Relaxed crystal structures

Zr4N3 (C2/m), relaxed in PBEsol:
{"group": "C2/m", "cell": {"a": 10.677, "b": 3.237, "c": 5.579, "beta": 100.61}, "sites": [["Zr", "4i", 0.1321, 0, 0.3683], ["Zr", "4i", 0.373, 0, 0.1164], ["N", "2a", 0, 0, 0], ["N", "4i", 0.249, 0, 0.7515]]}

Sc2Zr3N4 (Immm), relaxed in r2SCAN:
{"group": "Immm", "cell": {"a": 3.239, "b": 4.477, "c": 16.31}, "sites": [["Zr", "2a", 0, 0, 0], ["Zr", "4i", 0, 0, 0.393], ["Sc", "4i", 0, 0, 0.2004], ["N", "4j", 0.5, 0, 0.102], ["N", "4j", 0.5, 0, 0.2989]]}

Zr3Tc2Al (P4/mmm), relaxed in r2SCAN:
{"group": "P4/mmm", "cell": {"a": 3.346, "c": 9.765}, "sites": [["Zr", "1a", 0, 0, 0], ["Zr", "2g", 0, 0, 0.3235], ["Tc", "2h", 0.5, 0.5, 0.1706], ["Al", "1d", 0.5, 0.5, 0.5]]}

Zr3Tc2Al (P-3m1), relaxed in r2SCAN:
{"group": "P-3m1", "cell": {"a": 4.672, "c": 5.766}, "sites": [["Al", "1a", 0, 0, 0], ["Tc", "2d", "1/3", "2/3", 0.3228], ["Zr", "1b", 0, 0, 0.5], ["Zr", "2d", "1/3", "2/3", 0.8191]]}
